Relaxed structures from a DFT study of the Σ67 (337)[1-10] symmetric tilt grain boundary in fluorite CoSi2

They can include metastable forms and reference structures, such as a clean host or a free molecule. Learned potentials proposed many of the starting structures, and made any amorphous part.

One form of the boundary (82 Co and 164 Si atoms), relaxed in r2SCAN:
246
Lattice="7.5173 0 0 1.8793 15.383 0 0 0 26.8728" pbc="T T T"
Si 2.818 14.375 0.184
Si 6.579 14.381 0.187
Co 2.82 12.098 0.481
Co 6.574 12.103 0.48
Si 2.82 9.801 0.554
Si 6.575 9.803 0.555
Si 2.825 5.294 0.722
Si 6.574 5.294 0.723
Co 2.818 2.988 0.84
Co 6.579 2.989 0.839
Si 2.82 0.697 1.14
Si 6.576 0.696 1.143
Si 8.456 11.453 1.649
Si 0.939 6.87 1.707
Si 4.698 6.861 1.684
Si 4.698 11.454 1.66
Co 4.698 9.17 1.775
Co 8.457 9.17 1.764
Si 0.939 2.264 1.959
Si 4.7 2.27 1.959
Co 2.819 15.317 2.214
Co 6.576 15.321 2.219
Si 2.823 13.017 2.594
Si 6.571 13.02 2.595
Co 2.824 6.245 2.847
Co 6.573 6.243 2.848
Si 2.819 3.94 2.93
Si 6.577 3.936 2.933
Si 6.577 8.549 2.946
Si 2.819 8.551 2.946
Si 4.698 14.633 3.316
Si 8.456 14.631 3.323
Co 8.455 12.35 3.828
Si 4.697 10.057 3.939
Si 8.456 10.054 3.921
Co 4.697 12.361 3.865
Co 0.946 3.201 4.034
Co 4.692 3.212 4.039
Si 0.941 5.513 3.954
Si 4.697 5.527 3.966
Si 0.949 0.955 4.198
Si 4.688 0.962 4.201
Si 2.817 7.077 5.004
Si 6.578 7.078 5.005
Si 2.818 11.735 5.042
Si 6.576 11.735 5.043
Si 2.821 2.537 5.189
Si 6.577 2.57 5.186
Co 6.577 0.267 5.325
Co 2.809 9.451 5.256
Co 6.585 9.451 5.255
Co 2.818 0.202 5.351
Si 8.456 13.333 5.873
Co 0.939 6.334 6.047
Si 4.697 13.272 5.987
Si 0.948 4.045 6.085
Si 4.693 4.064 6.086
Co 4.697 6.37 6.067
Si 4.697 8.615 6.237
Si 8.456 8.572 6.217
Si 2.804 14.971 6.259
Si 6.591 14.969 6.258
Si 6.576 1.241 7.34
Si 2.819 5.793 7.337
Si 6.576 5.816 7.348
Si 2.685 10.429 7.341
Si 6.709 10.427 7.341
Si 2.82 1.209 7.351
Co 2.825 3.475 7.356
Co 6.574 3.51 7.352
Co 2.745 12.882 7.416
Co 6.649 12.88 7.417
Co 0.944 6.648 8.488
Co 4.694 6.71 8.491
Si 2.816 15.115 8.5
Si 6.58 15.113 8.5
Si 0.946 4.29 8.558
Si 4.695 4.316 8.558
Si 8.456 8.888 8.677
Si 4.696 9.007 8.667
Co 8.456 11.298 8.722
Si 4.697 13.402 8.777
Si 8.456 13.562 8.883
Co 2.819 0.352 9.407
Co 6.577 0.436 9.411
Si 2.82 2.715 9.531
Si 6.578 2.756 9.533
Co 2.79 9.747 9.618
Co 6.603 9.744 9.618
Si 2.821 7.349 9.664
Si 6.575 7.346 9.658
Si 2.887 12.012 9.83
Si 6.507 12.01 9.829
Si 0.945 1.204 10.524
Si 4.692 1.205 10.522
Co 0.946 3.475 10.646
Co 4.693 3.478 10.638
Si 0.941 5.794 10.673
Si 4.696 5.803 10.668
Si 8.456 10.315 10.948
Si 4.697 10.358 10.871
Co 8.455 12.633 10.961
Co 4.697 12.687 10.989
Si 4.7 14.939 11.502
Si 8.457 14.924 11.474
Si 2.821 4.185 11.78
Si 6.576 4.182 11.776
Co 2.823 6.485 11.816
Co 6.574 6.482 11.812
Si 2.814 8.775 11.827
Si 6.581 8.773 11.827
Si 2.807 13.329 12.201
Si 6.587 13.33 12.201
Co 0.934 0.252 12.544
Co 4.705 0.255 12.545
Si 0.94 2.577 12.771
Si 4.7 2.579 12.766
Si 0.938 7.105 13.008
Si 4.699 7.105 13.013
Co 4.698 9.426 12.966
Co 8.455 9.414 13.013
Si 4.699 11.721 13.131
Si 8.456 11.713 13.146
Si 2.818 1.002 13.624
Si 6.579 1.008 13.62
Co 2.822 3.28 13.917
Co 6.576 3.285 13.917
Si 2.821 5.58 13.992
Si 6.576 5.582 13.99
Si 2.823 10.089 14.159
Si 6.572 10.089 14.159
Co 2.818 12.394 14.275
Co 6.578 12.395 14.276
Si 2.821 14.687 14.579
Si 6.577 14.686 14.576
Si 0.94 3.93 15.085
Si 4.698 3.929 15.097
Si 4.698 8.522 15.121
Si 8.457 8.513 15.143
Co 0.94 6.213 15.2
Co 4.698 6.213 15.212
Si 4.697 13.113 15.396
Si 8.458 13.119 15.396
Co 2.821 0.062 15.655
Co 6.577 0.066 15.65
Si 2.826 2.363 16.032
Si 6.574 2.366 16.03
Co 2.824 9.14 16.284
Co 6.573 9.137 16.284
Si 2.819 6.834 16.383
Si 6.578 6.832 16.383
Si 2.819 11.447 16.369
Si 6.577 11.443 16.367
Si 0.941 0.752 16.759
Si 4.699 0.75 16.752
Co 0.941 3.033 17.264
Co 4.7 3.022 17.301
Si 0.941 5.329 17.357
Si 4.7 5.326 17.375
Si 4.699 9.856 17.403
Si 8.456 9.87 17.391
Co 4.704 12.171 17.475
Co 8.451 12.182 17.47
Si 4.709 14.421 17.637
Si 8.448 14.428 17.635
Si 2.819 8.305 18.442
Si 6.58 8.306 18.441
Si 2.82 3.647 18.479
Si 6.579 3.648 18.478
Si 2.82 12.813 18.622
Si 6.576 12.846 18.626
Co 2.812 5.932 18.691
Co 6.587 5.932 18.692
Co 2.82 15.116 18.762
Co 6.578 15.181 18.788
Si 0.941 2.05 19.309
Si 4.699 2.111 19.423
Co 4.7 9.013 19.503
Co 8.458 9.049 19.484
Si 4.704 11.319 19.523
Si 8.449 11.338 19.522
Si 2.806 0.414 19.695
Si 6.593 0.412 19.695
Si 0.941 6.811 19.654
Si 4.7 6.768 19.673
Si 2.688 4.956 20.777
Si 6.711 4.954 20.778
Si 2.821 9.567 20.784
Si 6.578 9.59 20.774
Co 2.822 11.873 20.789
Co 6.571 11.908 20.793
Si 2.82 14.142 20.776
Si 6.577 14.174 20.787
Co 2.747 2.503 20.853
Co 6.651 2.501 20.852
Si 2.817 0.27 21.936
Si 6.581 0.268 21.937
Co 4.703 8.673 21.927
Co 8.452 8.735 21.924
Si 4.702 11.067 21.994
Si 8.451 11.093 21.994
Si 4.7 6.376 22.103
Si 0.941 6.495 22.113
Si 4.7 1.981 22.214
Co 0.941 4.085 22.159
Si 0.941 1.82 22.319
Co 2.82 14.947 22.847
Co 6.578 15.031 22.843
Si 2.818 12.627 22.969
Si 6.577 12.668 22.967
Co 2.793 5.639 23.054
Co 6.606 5.636 23.054
Si 2.822 8.037 23.094
Si 6.576 8.034 23.1
Si 2.889 3.373 23.266
Si 6.51 3.371 23.266
Si 4.705 14.178 23.959
Si 8.452 14.179 23.96
Si 4.7 9.579 24.104
Si 8.456 9.589 24.109
Co 4.704 11.905 24.075
Co 8.45 11.908 24.083
Si 4.699 5.025 24.307
Co 4.699 2.696 24.425
Co 0.941 2.75 24.397
Si 0.941 5.068 24.385
Si 4.697 0.444 24.939
Si 0.94 0.459 24.91
Co 2.823 8.901 25.248
Si 2.82 11.201 25.212
Si 6.576 11.198 25.216
Si 2.816 6.61 25.263
Si 6.582 6.608 25.263
Co 6.574 8.898 25.253
Si 2.81 2.053 25.638
Si 6.589 2.054 25.637
Co 4.692 15.128 25.982
Co 8.463 15.131 25.98
Si 4.697 12.804 26.202
Si 8.456 12.806 26.208
Co 0.941 5.969 26.449
Co 4.699 5.957 26.403
Si 4.698 8.278 26.45
Si 8.458 8.278 26.445
Si 0.94 3.669 26.583
Si 4.698 3.662 26.567

One form of the boundary (82 Co and 164 Si atoms), relaxed in r2SCAN:
246
Lattice="7.5173 0 0 1.8793 15.383 0 0 0 26.8696" pbc="T T T"
Co 0.942 0.258 0.143
Co 4.695 0.264 0.147
Si 2.822 13.326 0.556
Si 6.572 13.332 0.594
Co 2.818 6.448 0.932
Co 6.578 6.453 0.919
Si 2.818 8.76 0.93
Si 6.577 8.764 0.947
Si 2.819 4.15 0.977
Si 6.577 4.148 0.98
Si 8.458 14.964 1.147
Si 4.697 14.963 1.178
Si 4.693 10.367 1.896
Si 8.459 10.379 1.901
Co 4.688 12.733 1.862
Co 8.465 12.762 1.875
Co 0.942 3.392 2.107
Co 4.695 3.391 2.109
Si 0.933 5.75 2.063
Si 4.705 5.749 2.062
Si 0.941 1.119 2.208
Si 4.694 1.119 2.211
Si 2.819 11.959 3.028
Si 6.575 11.974 3.016
Si 2.817 7.318 3.076
Si 6.576 7.323 3.078
Co 2.816 9.696 3.12
Co 6.576 9.72 3.116
Si 6.578 2.613 3.185
Si 2.818 2.652 3.225
Co 2.816 0.238 3.314
Co 6.578 0.168 3.284
Si 0.945 4.268 4.145
Si 4.693 4.269 4.145
Si 4.706 8.923 4.076
Si 8.445 8.923 4.077
Si 4.695 13.312 4.071
Si 8.456 13.292 4.089
Co 0.928 6.628 4.232
Co 4.707 6.628 4.231
Si 2.819 15.005 4.242
Si 6.575 15.004 4.239
Si 6.579 1.145 5.335
Co 6.577 3.415 5.325
Si 2.818 5.802 5.305
Si 2.817 1.169 5.356
Co 2.819 3.465 5.413
Si 6.575 5.762 5.443
Si 2.815 10.384 5.359
Si 6.577 10.383 5.366
Co 2.817 12.838 5.407
Co 6.576 12.837 5.402
Si 4.705 8.615 6.515
Si 8.446 8.614 6.515
Si 2.809 14.967 6.488
Si 6.584 14.969 6.486
Si 0.841 4.032 6.581
Si 4.797 4.033 6.582
Co 0.977 6.333 6.728
Co 4.659 6.335 6.727
Si 4.7 13.284 6.847
Si 8.452 13.301 6.861
Co 2.818 0.206 7.392
Co 6.575 0.259 7.403
Si 2.819 2.452 7.529
Si 6.577 2.548 7.55
Co 6.576 9.441 7.511
Co 2.817 9.477 7.496
Co 2.818 4.793 7.63
Si 6.577 7.095 7.732
Si 2.818 7.194 7.737
Si 2.818 11.748 7.695
Si 6.575 11.729 7.697
Si 0.946 0.986 8.522
Si 4.69 0.987 8.523
Co 0.974 3.268 8.674
Co 4.663 3.269 8.674
Si 0.85 5.57 8.836
Si 4.787 5.571 8.835
Si 4.692 10.056 8.816
Si 8.459 10.054 8.818
Co 8.454 12.349 8.925
Co 4.697 12.352 8.927
Si 4.697 14.633 9.415
Si 8.456 14.628 9.409
Si 6.577 3.953 9.819
Co 2.818 6.175 9.842
Si 2.818 8.524 9.827
Si 6.576 8.582 9.793
Si 2.819 3.88 9.909
Co 6.577 6.298 9.955
Si 2.816 13.025 10.15
Si 6.577 13.027 10.152
Co 2.814 15.35 10.493
Co 6.581 15.352 10.493
Si 0.943 2.293 10.781
Si 4.695 2.295 10.78
Co 8.458 9.147 10.986
Co 4.694 9.151 10.983
Si 0.976 6.852 11.084
Si 4.66 6.856 11.081
Si 4.701 11.44 11.1
Si 8.454 11.439 11.099
Si 2.819 0.706 11.573
Si 6.576 0.717 11.572
Co 6.579 3.007 11.91
Co 2.818 2.978 11.963
Si 2.82 5.285 12.041
Si 6.578 5.306 12.049
Si 2.817 9.801 12.193
Si 6.577 9.804 12.186
Co 2.819 12.09 12.256
Co 6.576 12.097 12.261
Si 2.82 14.365 12.502
Si 6.578 14.368 12.506
Si 0.936 3.641 13.112
Si 4.702 3.649 13.105
Co 0.952 5.934 13.226
Co 4.687 5.943 13.221
Si 4.701 8.272 13.194
Si 8.454 8.268 13.195
Si 4.697 12.81 13.393
Si 8.456 12.812 13.392
Co 4.702 15.119 13.582
Co 8.455 15.125 13.578
Si 2.825 2.051 14.028
Si 6.575 2.056 13.991
Si 2.819 6.619 14.382
Si 6.579 6.623 14.365
Co 2.819 8.929 14.354
Co 6.579 8.934 14.367
Si 2.82 11.234 14.415
Si 6.578 11.233 14.412
Si 0.939 0.419 14.582
Si 4.7 0.42 14.613
Co 0.932 2.621 15.31
Co 4.709 2.65 15.297
Si 0.938 5.004 15.336
Si 4.704 5.016 15.331
Si 4.692 9.634 15.497
Si 8.464 9.633 15.498
Co 4.702 11.992 15.544
Co 8.455 11.991 15.542
Si 4.703 14.264 15.646
Si 8.455 14.264 15.643
Si 2.822 3.409 16.451
Si 6.577 3.424 16.463
Si 2.82 8.06 16.513
Si 6.579 8.065 16.511
Co 2.821 5.663 16.551
Co 6.58 5.687 16.555
Si 2.819 12.77 16.62
Si 6.579 12.731 16.66
Co 6.581 15.145 16.748
Co 2.819 15.215 16.719
Si 0.94 2.091 17.524
Si 4.702 2.071 17.505
Si 0.951 6.46 17.511
Si 4.691 6.46 17.511
Si 4.703 11.114 17.58
Si 8.452 11.115 17.58
Si 2.822 0.378 17.674
Si 6.578 0.378 17.677
Co 4.689 8.755 17.666
Co 8.469 8.755 17.667
Si 6.579 9.581 18.74
Co 2.821 2.546 18.837
Co 6.58 2.545 18.842
Si 2.819 5 18.801
Si 6.582 4.999 18.794
Co 6.578 11.918 18.848
Co 2.819 11.968 18.76
Si 2.818 14.238 18.769
Si 6.579 14.214 18.791
Si 2.821 9.621 18.878
Si 2.813 0.414 19.921
Si 6.587 0.415 19.923
Si 4.691 6.768 19.949
Si 0.951 6.769 19.95
Si 4.599 11.35 20.017
Si 8.556 11.351 20.016
Co 4.738 9.048 20.162
Co 8.419 9.05 20.163
Si 0.945 2.082 20.296
Si 4.697 2.099 20.282
Co 2.821 15.123 20.838
Co 6.579 15.177 20.826
Co 2.821 5.942 20.946
Co 6.58 5.906 20.931
Si 2.82 12.835 20.985
Si 6.578 12.931 20.963
Si 6.579 3.635 21.129
Si 2.822 3.654 21.132
Co 6.578 10.59 21.065
Si 6.579 8.189 21.172
Si 2.82 8.288 21.167
Si 4.707 14.396 21.958
Si 8.451 14.397 21.957
Co 4.733 12.114 22.108
Co 8.423 12.115 22.109
Si 0.937 5.329 22.252
Si 4.705 5.327 22.251
Si 4.61 9.812 22.27
Si 8.547 9.813 22.271
Co 0.942 3.034 22.36
Co 4.7 3.031 22.362
Si 0.94 0.755 22.844
Si 4.699 0.75 22.85
Si 2.82 6.801 23.228
Si 6.579 6.859 23.261
Co 6.578 9.208 23.277
Si 2.82 11.43 23.254
Si 6.578 11.503 23.343
Co 2.82 9.085 23.39
Si 2.819 2.356 23.587
Si 6.581 2.358 23.584
Co 2.815 0.031 23.928
Co 6.583 0.033 23.928
Si 4.701 13.088 24.215
Si 8.454 13.09 24.216
Co 0.938 6.236 24.42
Co 4.702 6.232 24.418
Si 0.942 3.944 24.534
Si 4.696 3.943 24.534
Si 4.736 8.527 24.516
Si 8.42 8.531 24.519
Si 2.82 14.666 25.007
Si 6.578 14.677 25.008
Co 2.818 12.376 25.345
Co 6.579 12.405 25.397
Si 2.819 10.077 25.484
Si 6.576 10.098 25.475
Si 2.82 5.579 25.621
Si 6.579 5.582 25.627
Co 2.82 3.286 25.695
Co 6.577 3.293 25.691
Si 2.818 1.015 25.941
Si 6.577 1.018 25.937
Si 4.695 11.734 26.54
Si 8.46 11.742 26.546
Si 0.943 7.115 26.63
Si 4.695 7.111 26.628
Co 4.709 9.44 26.656
Co 8.444 9.449 26.661
Si 0.94 2.57 26.827
Si 4.699 2.573 26.828

One form of the boundary (78 Co and 156 Si atoms), relaxed in r2SCAN:
234
Lattice="7.5173 0 0 1.8793 15.383 0 0 0 25.5765" pbc="T T T"
Si 2.815 0.697 0.065
Si 6.583 0.7 0.081
Co 4.701 13.799 0.267
Co 8.455 13.806 0.279
Si 4.697 11.514 0.366
Si 8.458 11.517 0.367
Si 0.942 6.766 0.463
Si 4.698 6.759 0.459
Co 4.699 4.443 0.6
Co 0.94 4.454 0.606
Si 0.936 2.176 1.019
Si 4.702 2.173 1.05
Co 2.817 10.807 1.45
Co 6.579 10.812 1.447
Si 2.82 8.482 1.491
Si 6.579 8.487 1.49
Si 2.819 13.127 1.457
Si 6.578 13.129 1.462
Si 2.818 3.807 1.741
Si 6.58 3.812 1.723
Co 2.815 1.533 2.302
Co 6.581 1.556 2.352
Si 4.696 14.629 2.444
Co 4.706 7.693 2.527
Co 8.452 7.704 2.532
Si 4.699 10.028 2.49
Si 8.456 10.045 2.505
Si 8.458 14.639 2.462
Si 0.932 5.441 2.645
Si 4.707 5.434 2.641
Si 0.941 0.906 3.528
Si 4.697 0.907 3.524
Si 2.814 11.662 3.558
Si 6.58 11.661 3.558
Si 6.579 7.029 3.676
Si 2.82 7.065 3.676
Co 6.579 4.685 3.814
Co 2.819 4.76 3.795
Co 2.827 14.013 3.787
Co 6.568 14.015 3.787
Si 2.818 2.459 4.397
Si 6.578 2.393 4.531
Si 4.707 8.56 4.553
Si 8.452 8.571 4.555
Co 4.697 10.866 4.551
Co 8.455 10.889 4.581
Si 0.954 4.1 4.754
Si 4.685 4.101 4.753
Si 4.698 13.114 4.763
Si 8.455 13.152 4.781
Si 6.579 5.722 5.829
Si 2.818 5.754 5.825
Co 2.818 8.05 5.811
Co 6.583 8.015 5.811
Si 6.571 10.342 5.829
Si 2.823 10.365 5.839
Si 2.949 15.009 5.88
Si 6.447 15.012 5.881
Co 1.009 2.039 5.963
Co 4.63 2.04 5.96
Co 4.703 11.246 6.927
Co 8.453 11.308 6.925
Si 0.94 4.255 7.003
Si 4.698 4.256 7.003
Si 4.705 8.857 6.988
Si 8.453 8.878 6.985
Si 4.699 13.477 7.216
Si 8.455 13.603 7.201
Co 2.819 0.482 7.295
Si 6.577 2.567 7.398
Si 2.819 2.721 7.482
Co 6.578 4.899 7.915
Co 2.819 4.966 7.923
Si 6.577 7.243 7.969
Si 2.82 7.28 7.969
Si 2.812 11.951 8.083
Si 6.584 11.955 8.088
Co 2.844 14.315 8.183
Co 6.552 14.317 8.188
Si 0.876 1.186 8.458
Si 4.761 1.187 8.46
Si 0.933 5.732 9.023
Si 4.705 5.73 9.024
Co 4.704 8.025 9.05
Co 8.453 8.029 9.042
Si 4.699 10.362 9.071
Si 8.455 10.372 9.066
Si 4.696 14.882 9.548
Si 8.458 14.915 9.472
Co 2.816 1.785 9.596
Co 6.578 1.827 9.639
Si 2.819 4.07 10.006
Si 6.578 4.082 10.02
Si 2.818 8.777 10.113
Si 6.58 8.781 10.115
Co 2.815 11.083 10.168
Co 6.58 11.084 10.17
Si 2.82 13.373 10.403
Si 6.576 13.375 10.409
Si 0.947 2.47 10.885
Si 4.688 2.471 10.879
Co 0.944 4.781 11.084
Co 4.693 4.779 11.083
Si 0.941 7.103 11.152
Si 4.697 7.1 11.154
Si 4.698 11.759 11.285
Si 8.455 11.765 11.298
Co 8.46 14.041 11.613
Co 4.694 14.026 11.658
Si 2.818 0.938 11.844
Si 6.579 0.947 11.835
Si 2.818 5.537 12.148
Si 6.577 5.534 12.146
Co 2.819 7.858 12.205
Co 6.576 7.856 12.202
Si 2.818 10.177 12.29
Si 6.579 10.179 12.295
Si 2.814 14.683 12.87
Si 6.582 14.686 12.853
Co 0.942 1.577 13.067
Co 4.695 1.584 13.055
Si 0.939 3.866 13.155
Si 4.7 3.869 13.155
Si 4.699 8.624 13.247
Si 8.455 8.617 13.251
Co 4.698 10.94 13.388
Co 8.457 10.929 13.394
Si 4.695 13.21 13.838
Si 8.461 13.207 13.807
Si 6.578 2.256 14.245
Co 2.818 4.571 14.235
Co 6.579 4.576 14.238
Si 2.819 2.254 14.251
Si 2.818 6.896 14.278
Si 6.577 6.901 14.279
Si 2.817 11.571 14.511
Si 6.579 11.576 14.529
Co 2.815 13.827 15.141
Co 6.582 13.85 15.09
Si 0.939 0.744 15.25
Si 4.701 0.754 15.233
Si 0.941 5.338 15.293
Si 4.697 5.355 15.278
Co 0.945 7.679 15.321
Co 4.691 7.69 15.316
Si 4.69 9.949 15.429
Si 8.464 9.942 15.433
Si 2.817 3.722 16.346
Si 6.583 3.721 16.346
Si 4.7 14.476 16.312
Si 8.455 14.477 16.316
Si 6.577 8.318 16.464
Si 2.817 8.354 16.465
Co 2.829 1.368 16.575
Co 6.57 1.37 16.575
Co 6.577 10.623 16.583
Co 2.818 10.698 16.603
Si 6.579 12.924 17.185
Co 4.7 4.517 17.339
Si 0.945 6.812 17.343
Si 4.69 6.823 17.341
Si 2.819 12.99 17.32
Co 0.942 4.494 17.369
Si 4.711 11.282 17.542
Si 8.443 11.283 17.542
Si 0.941 2.231 17.569
Si 4.698 2.269 17.551
Si 2.825 5.041 18.617
Si 6.574 5.018 18.627
Co 6.579 7.333 18.599
Co 2.814 7.368 18.599
Si 6.579 9.628 18.614
Si 2.818 9.661 18.617
Si 2.95 0.371 18.669
Si 6.448 0.374 18.668
Co 4.767 13.343 18.749
Co 8.388 13.344 18.751
Co 0.944 4.075 19.714
Co 4.694 4.137 19.715
Si 0.944 6.505 19.773
Si 4.692 6.526 19.776
Si 4.699 11.127 19.791
Si 8.457 11.128 19.791
Si 0.942 1.78 19.99
Si 4.698 1.906 20.004
Co 6.578 14.901 20.083
Si 2.82 12.816 20.186
Si 6.578 12.662 20.27
Co 6.578 10.417 20.711
Co 2.819 10.484 20.703
Si 2.819 8.139 20.758
Si 6.577 8.103 20.758
Si 2.813 3.428 20.876
Si 6.585 3.431 20.871
Co 2.845 1.066 20.976
Co 6.553 1.068 20.971
Si 4.636 14.196 21.248
Si 8.521 14.197 21.246
Co 0.944 7.354 21.831
Co 4.693 7.358 21.838
Si 4.692 9.653 21.813
Si 8.464 9.651 21.812
Si 0.941 5.011 21.855
Si 4.698 5.021 21.859
Si 0.939 0.468 22.26
Si 4.701 0.501 22.336
Co 2.819 13.556 22.427
Co 6.58 13.598 22.384
Si 2.819 11.301 22.808
Si 6.578 11.313 22.794
Si 2.817 6.602 22.903
Si 6.579 6.606 22.901
Co 2.816 4.299 22.958
Co 6.582 4.3 22.957
Si 2.821 2.008 23.197
Si 6.577 2.01 23.191
Si 4.708 12.912 23.667
Si 8.45 12.913 23.673
Si 4.7 8.283 23.942
Si 8.456 8.28 23.94
Co 4.703 10.604 23.871
Co 8.453 10.602 23.872
Si 0.941 3.618 24.086
Si 4.698 3.624 24.073
Co 0.936 1.342 24.402
Co 4.703 1.357 24.447
Si 2.818 14.436 24.623
Si 6.578 14.445 24.632
Si 2.82 9.849 24.934
Si 6.578 9.846 24.936
Co 2.82 7.527 24.991
Co 6.578 7.525 24.994
Si 2.818 5.204 25.083
Si 6.579 5.206 25.079

One form of the boundary (42 Co and 84 Si atoms), relaxed in r2SCAN:
126
Lattice="3.7587 0 0 -1.8793 15.383 0 0 0 27.7326" pbc="T T T"
Si 0.94 6.754 0.292
Co 0.94 9.11 0.34
Si 0.94 2.07 0.614
Si -0.94 12.846 0.734
Co -0.94 15.13 0.727
Si -0.94 8.348 1.444
Co 2.819 6.092 1.493
Si 2.819 3.771 1.629
Co 0.94 11.955 1.774
Si 0.94 14.392 1.787
Si 0.94 5.336 2.637
Si 0.94 9.74 2.567
Co 0.94 2.968 2.717
Si 0.94 0.66 2.821
Si -0.94 11.38 2.861
Si 2.819 6.949 3.663
Si 2.819 2.271 3.849
Si 0.94 12.95 3.852
Co -0.94 9.323 3.979
Co 0.94 15.276 3.97
Si 0.94 3.831 4.75
Co 0.94 6.167 4.763
Co -0.94 12.054 4.902
Si 0.94 8.398 5.034
Si -0.94 14.398 4.965
Si 2.819 0.974 5.944
Co 2.819 3.373 6.021
Si 2.819 5.791 6.1
Si -0.94 10.162 6.19
Si 0.94 11.953 6.153
Co -0.94 12.922 7.102
Si 0.94 4.344 7.2
Co 0.94 6.714 7.217
Si -0.94 15.14 7.259
Si 0.94 9.017 7.547
Co 2.819 0.577 8.14
Si 0.94 13.598 8.179
Si 2.819 2.858 8.275
Si 2.819 7.405 8.485
Co -0.94 9.765 8.553
Si -0.94 12.033 9.144
Si 0.94 1.288 9.289
Co 0.94 3.612 9.319
Si 0.94 5.923 9.463
Si 0.94 10.411 9.87
Co 0.94 12.71 10.249
Si 0.94 15.025 10.294
Si 2.819 4.323 10.418
Co 2.819 6.604 10.667
Si -0.94 8.883 10.786
Si -0.94 13.445 11.316
Co 0.94 0.362 11.368
Si 0.94 2.659 11.416
Si 0.94 7.222 11.901
Co 0.94 9.507 12.004
Si 0.94 11.799 12.318
Si 2.819 1.102 12.459
Co 2.819 3.414 12.48
Si 2.819 5.717 12.826
Si -0.94 10.208 13.21
Co -0.94 12.527 13.414
Si 0.94 4.068 13.508
Si -0.94 14.857 13.493
Co 0.94 6.273 14.206
Si 0.94 8.629 14.158
Si 0.94 13.312 14.48
Co 2.819 0.253 14.593
Si 2.819 2.537 14.601
Si 2.819 7.035 15.31
Co -0.94 9.291 15.359
Si -0.94 11.612 15.495
Co 0.94 3.428 15.64
Si 0.94 0.991 15.653
Si 0.94 5.643 16.433
Si 0.94 10.047 16.503
Co 0.94 12.415 16.583
Si 2.819 4.003 16.727
Si 0.94 14.723 16.688
Si -0.94 8.434 17.529
Si 0.94 2.433 17.718
Si -0.94 13.112 17.716
Co 0.94 0.107 17.836
Co 2.819 6.06 17.845
Co 0.94 9.216 18.629
Si 0.94 11.552 18.616
Si 2.819 0.985 18.831
Co 2.819 3.329 18.769
Si 0.94 6.985 18.9
Si -0.94 14.409 19.81
Co -0.94 12.009 19.887
Si 0.94 3.43 20.019
Si -0.94 9.592 19.966
Si 2.819 5.221 20.057
Co 2.819 2.461 20.968
Si 2.819 0.242 21.125
Co 0.94 8.669 21.084
Si 0.94 11.039 21.066
Si 0.94 6.366 21.413
Si 0.94 1.785 22.045
Co -0.94 14.806 22.006
Si -0.94 12.525 22.141
Co 2.819 5.618 22.419
Si -0.94 7.978 22.351
Si 2.819 3.35 23.01
Co 0.94 11.771 23.185
Si 0.94 14.094 23.155
Si 0.94 9.46 23.33
Si 0.94 4.972 23.736
Co 0.94 2.673 24.115
Si 0.94 0.358 24.16
Si -0.94 11.06 24.284
Co -0.94 8.779 24.533
Si 2.819 6.5 24.652
Si 2.819 1.938 25.183
Co 0.94 15.021 25.234
Si 0.94 12.724 25.282
Si 0.94 8.161 25.767
Co 0.94 5.876 25.87
Si 0.94 3.584 26.184
Co -0.94 11.969 26.347
Si -0.94 14.281 26.325
Si -0.94 9.666 26.692
Si 2.819 5.175 27.076
Co 2.819 2.856 27.281
Si 2.819 0.526 27.359
Si 0.94 11.315 27.374
